Relaxed structures: amorphous Si72Ca17Y11 oxynitride with 59% N

A learned potential made each cell by melting and quenching, and DFT then relaxed it at 0 K.

A cell of the glass, with its volume free (Ca7N35O24Si31Y5), relaxed in r2SCAN+rVV10:
102
Lattice="10.8351 0 0 0 10.8351 0 0 0 10.8351" pbc="T T T"
Ca 7.381 7.98 0.103
O 5.62 9.5 0.225
Si 5.776 0.371 0.338
N 4.283 7.346 0.306
Si 3.713 3.279 0.538
N 2.624 9.108 0.493
Si 6.466 4.044 0.666
O 3.624 4.923 0.794
O 8.764 6.275 0.801
O 4.172 0.535 0.85
Si 4.265 8.936 0.948
Y 9.288 0.612 1.026
N 5.295 2.913 1.043
Si 1.238 9.968 1.029
O 10.486 2.465 1.096
Si 0.899 3.489 1.071
N 6.165 5.673 1.349
Si 4.529 6.106 1.445
N 2.391 2.801 1.542
Ca 10.832 6.836 1.552
N 7.834 3.811 1.686
N 6.765 0.518 1.757
Si 7.803 5.522 1.909
O 0.348 4.721 1.958
O 2 0.17 2.072
N 0.199 9.146 2.087
Si 3.575 0.286 2.359
N 7.126 8.587 2.423
N 4.426 9.512 2.643
Si 6.437 10.085 2.85
Ca 9.597 3.451 3.115
N 4.031 6.627 3.106
Y 6.102 2.574 3.235
Si 2.698 2.66 3.214
O 9.774 1.097 3.467
N 8.193 6.058 3.479
N 3.826 1.408 3.573
O 3.525 4.003 3.647
Si 7.683 7.622 3.61
Si 0.72 9.14 3.672
Si 3.892 8.233 3.867
N 1.193 2.668 4.115
Si 3.235 5.51 4.185
N 2.191 8.317 4.205
Si 0.272 1.213 4.368
O 1.057 10.628 4.377
O 7.902 2.831 4.52
N 1.526 5.612 4.452
N 10.539 7.99 4.543
N 6.547 10.642 4.467
O 5.937 4.308 4.722
Si 1.165 7.192 5.119
Si 0.905 4.123 5.156
N 7.63 8.212 5.172
N 4.745 8.59 5.296
Y 8.247 1.036 5.479
Si 6.276 9.293 5.536
N 10.155 4.333 5.669
Y 8.055 5.102 5.665
Ca 3.301 10.822 5.678
N 3.74 5.578 5.847
Si 9.282 8.24 5.76
O 10.585 1.272 5.948
Si 5.187 4.675 6.062
O 9.601 9.83 6.099
N 1.52 3.769 6.741
N 1.237 7.385 6.801
N 9.225 6.988 6.866
O 4.345 3.528 6.967
Si 10.734 10.776 6.965
O 6.236 5.389 7.061
Si 2.954 4.551 7.16
O 6.432 9.672 7.159
N 1.506 10.315 7.205
O 4.593 0.709 7.324
Si 10.644 4.048 7.353
Ca 4.453 7.24 7.442
N 7.319 1.452 7.563
Si 10.618 7.001 7.79
Si 6.069 0.306 7.927
Si 1.573 8.745 7.862
N 9.564 3.06 8.118
N 9.814 0.225 8.343
N 0.056 5.448 8.493
Si 8.788 1.617 8.554
N 2.984 5.36 8.602
N 3.008 8.495 8.737
Y 5.534 2.895 8.803
N 0.06 8.448 8.76
Ca 3.012 0.418 9.32
Si 1.531 5.327 9.444
N 5.748 0.69 9.556
Si 10.206 9.854 9.557
O 3.572 2.709 9.854
O 6.844 4.188 9.93
O 8.485 1.712 10.159
Si 2.8 7.767 10.248
Ca 9.24 3.966 10.289
O 1.092 4.037 10.365
O 1.588 6.652 10.488
O 8.878 9.552 10.472
N 0.461 10.681 10.58

A cell of the glass, with its volume free (Ca7N34O24Si31Y4), relaxed in r2SCAN+rVV10:
100
Lattice="10.7522 0 0 0 10.7522 0 0 0 10.7522" pbc="T T T"
O 0.524 2.963 0.138
Si 8.575 5.009 0.075
N 6.573 10.668 0.07
Si 1.632 4.18 0.167
O 3.657 6.823 0.207
Si 8.86 7.932 0.155
O 10.019 9.067 0.294
N 5.446 2.559 0.423
O 9.596 0.999 0.494
O 3.166 3.6 0.456
O 2.417 9.334 0.478
Si 6.779 3.53 0.95
N 8.562 3.495 0.93
N 9.238 6.375 0.873
Si 9.961 2.484 0.953
O 7.589 8.452 0.967
Si 5.728 0.977 1.066
Y 1.127 7.459 1.134
Ca 5.632 7.472 1.303
O 4.145 0.504 1.408
N 1.319 5.097 1.556
Si 3.163 10.012 1.726
Y 8.361 10.356 1.728
N 6.806 1.275 2.36
O 10.507 2.784 2.494
O 6.461 4.106 2.521
Si 9.156 6.569 2.599
O 4.094 8.914 2.581
O 1.898 10.437 2.706
Ca 3.848 3.634 2.784
Si 0.454 4.313 2.766
N 10.263 7.826 2.88
N 7.544 6.657 3.021
O 4.84 5.966 3.128
O 9.846 5.148 3.158
Si 6.449 5.537 3.401
Ca 8.488 3.389 3.834
N 9.23 10.332 3.93
Si 6.304 1.036 3.996
N 1.351 3.904 4.139
Si 10.142 8.883 4.153
Si 4.637 9.184 4.2
N 6.066 10.057 4.249
N 4.835 1.978 4.282
Si 1.872 10.555 4.332
Si 4.605 6.183 4.859
N 3.452 10.201 4.914
N 2.01 1.374 4.952
N 7.574 1.571 5.053
N 6.198 5.352 5.095
N 4.392 7.803 5.144
N 0.81 9.478 5.065
Si 9.081 0.798 5.181
Si 3.732 1.135 5.202
O 10.134 2.169 5.19
Si 0.962 2.631 5.252
O 1.002 6.273 5.317
N 3.545 5.052 5.421
Si 1.91 4.883 5.465
N 9.624 8.094 5.682
N 8.947 5.341 5.787
Y 7.445 9.316 5.9
Si 10.207 6.453 6.019
Si 7.392 5.803 6.302
Ca 5.165 3.517 6.402
Si 10.437 9.446 6.517
N 1.431 3.599 6.62
Y 2.581 8.53 6.559
N 9.36 10.726 6.655
O 4.154 1.415 6.771
N 7.026 7.319 6.905
Ca 9.381 3.631 7.498
O 7.061 4.723 7.532
N 0.08 6.192 7.59
O 0.505 8.963 7.773
O 2.583 10.317 7.83
Si 3.546 0.787 8.173
N 2.988 6.998 8.248
N 7.101 9.71 8.217
Si 1.521 3.026 8.326
O 0.173 2.117 8.373
Si 7.092 7.99 8.425
Si 1.528 6.173 8.68
N 4.952 3.825 8.762
O 7.632 2.737 8.857
O 4.736 0.176 9.047
Ca 8.546 0.751 8.968
Si 6.601 4.01 8.971
Si 9.95 6.537 9.001
N 2.873 2.076 9.053
N 1.69 4.533 9.221
N 8.544 7.498 9.267
O 9.399 4.985 9.411
N 5.548 8.11 9.443
Si 5.953 9.94 9.446
Si 4.061 7.254 9.49
Ca 0.964 10.146 9.625
N 0.605 6.963 9.874
Si 4.146 3.017 9.969
N 6.868 4.88 10.517

A cell of the glass, with its volume free (Ca7N33O23Si29Y5), relaxed in r2SCAN+rVV10:
97
Lattice="10.5822 0 0 0 10.5822 0 0 0 10.5822" pbc="T T T"
Si 6.49 0.851 0.052
N 5.44 2.136 0.235
O 10.418 8.488 0.336
O 2.482 8.321 0.537
O 2.654 4.945 0.571
N 7.844 8.282 0.647
Si 5.877 3.677 0.847
Y 9.337 3.761 0.8
Ca 4.028 6.853 0.905
Si 6.357 9.163 1.1
N 0.247 5.421 1.375
Y 3.612 0.335 1.501
Si 0.181 0.624 1.504
O 2.695 2.495 1.48
Si 9.341 8.546 1.503
N 6.932 0.17 1.619
N 7.29 3.819 1.742
O 10.339 2.134 1.935
Si 3.108 3.967 1.902
O 4.69 4.289 1.872
N 5.08 8.651 2.044
N 9.538 10.146 2.149
O 1.543 0.103 2.186
N 9.565 7.461 2.82
Si 10.292 5.888 2.867
Si 8.039 10.535 2.956
Si 7.642 4.614 3.195
O 2.434 4.339 3.335
N 9.317 4.543 3.277
N 3.396 6.818 3.279
O 7.192 6.279 3.389
O 4.244 1.356 3.549
O 7.6 9.004 3.515
Si 4.369 8.172 3.554
Y 0.449 3.122 3.861
Si 8.179 7.518 3.872
O 3.31 9.515 3.863
Ca 0.887 9.409 4.109
N 8.108 0.953 4.301
Si 2.442 5.846 4.254
N 0.685 5.928 4.307
O 6.89 4.025 4.487
Si 3.856 0.263 4.673
Y 6.162 2.028 4.811
N 5.262 7.99 5.005
N 0.193 1.054 5.104
Ca 5.479 5.71 5.128
N 8.767 7.309 5.488
Si 9.175 0.767 5.63
N 5.185 0.12 5.662
O 4.625 3.546 5.713
Si 10.489 6.662 5.732
O 2.695 0.567 5.802
N 3.019 5.612 5.835
N 1.605 3.144 5.946
O 0.856 7.963 5.94
Si 5.505 9.146 6.149
Si 1.39 1.465 6.26
O 9.228 9.789 6.286
Si 3.026 4.009 6.372
Si 8.406 8.439 6.766
N 8.896 1.68 7.043
N 10.308 5.656 7.12
N 6.854 9.021 7.216
Si 5.264 3.598 7.348
N 6.169 2.199 7.437
Ca 2.534 7.458 7.448
N 6.189 5.072 7.671
O 4.493 9.034 7.669
Ca 4.191 0.871 7.792
Y 10.401 3.41 7.754
N 3.664 3.547 7.914
N 1.205 1.366 7.968
Si 7.681 2.041 8.152
N 8.985 7.972 8.367
Si 9.964 6.49 8.55
Ca 9.588 10.319 8.618
Si 5.826 8.884 8.671
N 1.293 9.276 8.8
N 8.35 3.366 9.002
Si 5.309 5.911 8.97
O 3.812 6.387 9.015
Si 7.398 4.719 9.056
Si 1.558 0.273 9.237
N 6.224 7.366 9.309
O 7.699 0.927 9.454
N 0.901 6.643 9.458
N 8.626 5.857 9.609
Si 7.892 7.421 9.735
Ca 2.723 2.913 9.82
O 0.628 3.996 9.761
O 2.999 0.657 9.887
N 6.01 4.846 10.149
Si 1.25 8.238 10.122
N 5.774 9.883 10.101
O 0.351 0.68 10.42
Si 1.126 5.353 10.576

A cell of the glass, with its volume free (Ca7N35O24Si31Y5), relaxed in r2SCAN+rVV10:
102
Lattice="11.0219 0 0 0 11.0219 0 0 0 11.0219" pbc="T T T"
O 5.462 9.183 0.021
O 8.072 0.211 0.075
O 7.428 4.034 0.187
O 9.886 6.066 0.199
N 8.716 8.569 0.891
O 10.486 10.936 0.949
Si 10.675 1.58 0.986
Si 8.975 10.224 1.078
N 5.403 5.648 1.207
Y 6.88 2.218 1.294
O 3.199 9.875 1.284
Si 4.816 10.108 1.267
O 5.465 0.523 1.634
N 9.246 2.276 1.689
Y 6.625 7.607 1.849
O 0.966 1.984 1.896
O 2.278 6.162 1.857
Y 0.042 6.73 1.926
N 0.763 8.701 2.435
O 5.377 9.209 2.502
Si 2.213 9.516 2.541
Si 5.094 4.991 2.732
N 8.59 10.66 2.693
O 8.979 6.373 2.928
Si 9.019 1.284 3.094
N 6.315 3.902 3.144
N 3.583 4.181 3.173
Ca 8.826 4.185 3.34
Si 2.283 5.353 3.265
N 1.983 0.047 3.435
O 5.015 6.544 3.448
Si 1.046 1.507 3.469
N 0.617 4.967 3.532
N 7.574 1.739 3.847
Y 10.587 9.996 3.773
Y 6.57 10.554 3.768
N 10.452 1.335 4.019
N 7.233 8.229 4.037
N 3.062 8.853 3.967
Si 8.599 7.232 4.243
Si 6.354 2.776 4.428
Si 3.991 7.459 4.376
Si 3.497 3.069 4.499
N 1.775 2.607 4.622
N 4.781 1.909 4.691
N 2.803 6.26 4.784
Si 0.529 3.99 4.905
Si 2.484 10.273 4.891
N 9.808 8.155 4.957
N 7.805 6.242 5.507
Ca 0.97 7.655 5.595
Si 6.728 7.705 5.598
N 5.009 7.942 5.688
N 1.021 10.065 5.662
N 9.925 4.045 5.792
O 6.833 3.269 5.878
O 3.783 3.956 5.918
N 3.733 10.618 5.993
N 6.384 11.02 6.028
Si 4.922 0.884 6.166
O 9.507 10.615 6.22
N 1.326 4.651 6.284
Si 2.886 5.319 6.283
Ca 8.542 1.792 6.359
Si 9.228 8.961 6.363
Si 8.717 5.296 6.618
Si 4.151 9.067 6.72
N 7.6 8.663 6.808
Si 0.086 10.457 6.995
O 2.695 8.398 7.119
Si 10.979 4.526 7.248
Ca 2.17 2.247 7.409
N 10.139 6.035 7.421
Si 6.629 9.974 7.367
N 10.555 8.836 7.463
N 4.682 1.693 7.683
Ca 5.632 4.137 7.653
N 3.317 5.887 7.768
O 7.917 4.669 7.857
N 0.439 0.738 7.96
N 5.187 9.221 8.022
Si 2.686 7.317 8.412
Si 10.571 7.414 8.365
N 0.147 3.441 8.457
N 6.864 10.975 8.679
O 1.076 7.102 8.849
N 8.94 1.849 8.903
Si 10.64 1.876 8.923
Si 5.359 0.861 9.002
O 9.357 7.718 9.379
Si 7.79 0.935 9.646
Si 4.529 9.242 9.638
O 5.367 4.994 9.7
N 3.436 7.991 9.745
Ca 9.183 4.236 9.783
O 4.258 10.925 9.785
O 6.304 1.805 10.059
O 0.054 2.002 10.516
O 7.341 6.609 10.771
Si 8.861 7.289 10.84
Si 6.376 5.222 10.91
Ca 3.524 5.934 10.857

A cell of the glass, with its volume free (Ca8N34O23Si30Y4), relaxed in r2SCAN+rVV10:
99
Lattice="10.814 0 0 0 10.814 0 0 0 10.814" pbc="T T T"
N 3.54 3.185 0.103
Ca 7.631 3.392 0.077
N 3.297 6.54 0.544
O 9.573 2.494 0.6
Si 0.171 3.205 0.593
O 6.21 4.963 0.789
O 7.905 7.009 0.826
N 0.297 4.813 0.934
O 3.813 9.195 0.986
Si 2.718 10.353 1.2
Si 9.266 7.832 1.266
N 1.092 9.831 1.267
N 1.312 2.143 1.373
Si 6.648 6.277 1.59
Si 3.877 7.669 1.598
Ca 10.016 0.708 1.815
Ca 2.523 4.848 1.835
Ca 4.949 3.085 2
N 5.55 7.498 2.091
N 9.19 9.362 2.054
N 7.239 2.601 2.188
Si 10.476 5.286 2.392
N 9.974 6.884 2.575
N 3.01 0.384 2.657
O 9.35 4.192 2.916
O 2.826 7.635 2.945
Si 1.871 1.69 2.963
Y 0.762 8.505 3.017
Si 7.764 3.926 3.148
N 7.137 5.576 3.17
N 2.913 2.871 3.453
O 0.883 5.13 3.55
O 5.068 9.728 3.48
Si 7.096 1.608 3.601
Si 5.881 8.358 3.619
Si 8.569 9.62 3.593
O 0.505 1.259 3.723
O 5.461 1.358 3.662
N 4.423 4.952 3.675
Si 4.247 0.239 3.872
N 8.259 0.435 4.001
Si 5.729 5.845 4.216
N 7.468 8.527 4.204
N 7.395 3.023 4.618
Si 3.587 3.812 4.586
O 9.884 8.974 4.678
Y 8.744 6.67 4.818
N 5.241 7.34 4.758
Ca 9.845 2.08 5.193
Si 0.706 5.213 5.212
Y 3.174 6.963 5.183
O 1.5 9.386 5.273
N 3.675 0.313 5.447
N 0.616 6.937 5.546
N 10.025 4.507 5.576
O 6.618 5.369 5.586
N 2.337 4.6 5.658
Si 6.541 3.749 5.893
Si 0.166 8.542 5.881
N 4.759 3.435 5.993
Si 2.656 10.109 6.232
Ca 7.731 9.919 6.631
O 3.478 8.692 6.703
Si 3.572 4.454 6.913
O 4.209 5.924 6.911
Si 9.239 4.73 7.09
N 7.654 3.755 7.243
O 6.858 1.098 7.256
N 8.834 6.354 7.336
N 10.326 1.253 7.424
Ca 4.511 1.412 7.358
N 10.44 9.106 7.358
O 6.15 8.561 7.502
N 1.944 10.712 7.702
Ca 6.373 6.257 7.85
Si 4.622 8.667 7.926
Si 0.181 10.623 7.971
Si 7.197 2.379 8.202
N 3.045 3.456 8.208
N 10.478 4.092 8.218
Si 10.204 2.416 8.634
Y 10.62 6.997 8.653
O 4.278 10.099 8.663
Si 1.44 4.166 8.764
N 1.851 5.786 9.008
O 4.195 7.555 8.985
O 8.586 2.248 9.127
N 5.818 2.744 9.138
Si 2.704 10.237 9.17
O 4.627 5.2 9.392
Si 4.388 3.583 9.507
O 1.851 8.886 9.642
O 10.768 10.558 9.636
Si 3.381 6.31 9.723
N 0.921 2.753 9.783
N 2.786 0.465 10.504
Si 0.498 9.281 10.59
N 10.226 7.998 10.654
Si 2.299 2.062 10.773

A cell of the glass, with its volume free (Ca7N33O23Si29Y5), relaxed in r2SCAN+rVV10:
97
Lattice="10.6824 0 0 0 10.6824 0 0 0 10.6824" pbc="T T T"
O 10.032 0.896 0.339
Si 2.122 5.369 0.43
N 8.282 8.171 0.58
Si 7.836 4.222 0.874
N 2.253 7.072 0.909
Y 5.596 1.588 1.12
Si 5.007 4.911 1.091
N 1.633 4.083 1.361
N 8.901 5.44 1.411
Si 2.798 0.007 1.502
Ca 6.136 8.67 1.604
O 4.396 10.422 1.566
Si 8.933 7.11 1.683
N 4.439 3.477 1.906
Ca 9.699 10.235 2.035
O 7.261 3.189 2.119
O 1.798 9.521 2.091
N 2.403 1.462 2.273
Si 2.8 3.214 2.259
N 5.548 6.084 2.262
N 10.591 7.558 2.292
Si 1.635 7.852 2.273
O 7.395 0.156 2.428
Ca 0.036 4.45 3.128
N 8.315 7.788 3.266
N 10.661 1.573 3.604
Si 7.067 2.981 3.721
N 2.269 7.543 3.805
Si 1.649 1.745 3.89
N 2.237 3.384 3.868
Si 5.627 5.68 3.857
Si 9.956 7.606 3.877
Si 7.013 0.237 3.997
N 6.16 1.677 4.313
O 6.328 9.431 4.311
O 6.295 4.236 4.362
O 8.53 3.015 4.494
Si 7.252 8.087 4.543
O 10.348 9.11 4.534
Si 9.579 1.74 4.819
N 10.088 6.261 4.825
N 4.263 5.47 4.944
Y 4.103 3.053 5.042
Si 3.018 6.703 5.014
N 8.465 0.369 5.054
N 6.436 6.72 5.056
N 2.321 1.021 5.3
Ca 2.077 9.363 5.433
Si 9.3 9.689 5.698
O 1.956 5.824 5.918
O 8.203 8.472 5.862
N 3.934 7.731 6.15
Si 0.397 6.187 6.168
Si 5.101 6.477 6.202
N 9.971 2.123 6.462
N 1.805 3.413 6.81
Ca 8.224 6.206 6.782
O 0.702 7.715 6.783
Si 2.35 1.835 6.851
Y 7.477 2.197 6.925
N 10.198 9.975 7.08
N 4.023 2.117 7.191
Si 0.207 3.517 7.204
N 10.275 5.098 7.193
Si 10.311 0.922 7.715
N 5.498 6.004 7.79
N 6.218 0.659 7.924
O 7.276 4.057 7.977
Si 0.046 8.562 8.026
N 1.37 0.956 8.109
Ca 2.933 5.187 8.098
Y 4.929 8.475 8.304
Si 4.687 1.182 8.4
O 3.682 10.379 8.466
N 8.824 0.967 8.621
O 10.559 3.025 8.737
N 9.67 7.574 8.788
O 3.152 7.368 8.927
N 7.184 8.997 8.869
Si 7.366 10.648 8.946
Si 6.497 5.142 8.961
O 1.229 9.147 8.981
Si 2.137 10.46 9.061
O 7.692 6.275 9.212
Y 9.846 5.091 9.504
Si 8.23 7.885 9.605
O 1.29 5.251 9.721
O 4.608 1.718 9.914
Si 8.806 1.625 10.264
O 7.335 0.755 10.483
Si 3.578 7.151 10.471
O 2.263 0.219 10.616
Ca 1.06 2.31 10.556
N 8.775 3.251 10.583
N 3.807 5.411 10.619
O 4.878 8.092 10.576
N 6.331 4.57 10.651
